Relaxed crystal structures

ZnSb2O4 (P42/mbc), relaxed in HSE06:
{"group": "P4_2/mbc", "cell": {"a": 8.611, "c": 5.964}, "sites": [["Zn", "4d", 0, 0.5, 0.25], ["Sb", "8h", 0.1639, 0.1802, 0], ["O", "8g", 0.1829, 0.6829, 0.25], ["O", "8h", 0.1355, 0.4033, 0]]}

ZnSb2O4 (P42/mbc), relaxed in HSEsol:
{"group": "P4_2/mbc", "cell": {"a": 8.445, "c": 5.906}, "sites": [["Zn", "4d", 0, 0.5, 0.25], ["Sb", "8h", 0.1638, 0.1767, 0], ["O", "8g", 0.1802, 0.6802, 0.25], ["O", "8h", 0.14, 0.4044, 0]]}

Ca2MoO4 (Pbca), relaxed in HSE06:
{"group": "Pbca", "cell": {"a": 5.56, "b": 5.651, "c": 11.644}, "sites": [["Ca", "8c", 0.0099, 0.0529, 0.3508], ["Mo", "4a", 0, 0, 0], ["O", "8c", 0.0836, 0.0327, 0.8342], ["O", "8c", 0.2006, 0.2127, 0.5314]]}

Ca2TiO4 (Pbca), relaxed in HSE06:
{"group": "Pbca", "cell": {"a": 5.415, "b": 5.392, "c": 11.843}, "sites": [["Ca", "8c", 0.0127, 0.0289, 0.3513], ["Ti", "4a", 0, 0, 0], ["O", "8c", 0.0558, 0.0152, 0.8371], ["O", "8c", 0.2124, 0.2121, 0.5184]]}

Ca2SnO4 (Pbam), relaxed in HSE06:
{"group": "Pbam", "cell": {"a": 5.737, "b": 9.739, "c": 3.26}, "sites": [["Ca", "4g", 0.0698, 0.3184, 0], ["Sn", "2b", 0, 0, 0.5], ["O", "4g", 0.2266, 0.0477, 0], ["O", "4h", 0.1354, 0.8082, 0.5]]}

Ca2MoO4 (Pbam), relaxed in HSE06:
{"group": "Pbam", "cell": {"a": 5.672, "b": 9.586, "c": 3.254}, "sites": [["Ca", "4g", 0.0735, 0.3193, 0], ["Mo", "2b", 0, 0, 0.5], ["O", "4g", 0.2193, 0.0458, 0], ["O", "4h", 0.1327, 0.8079, 0.5]]}
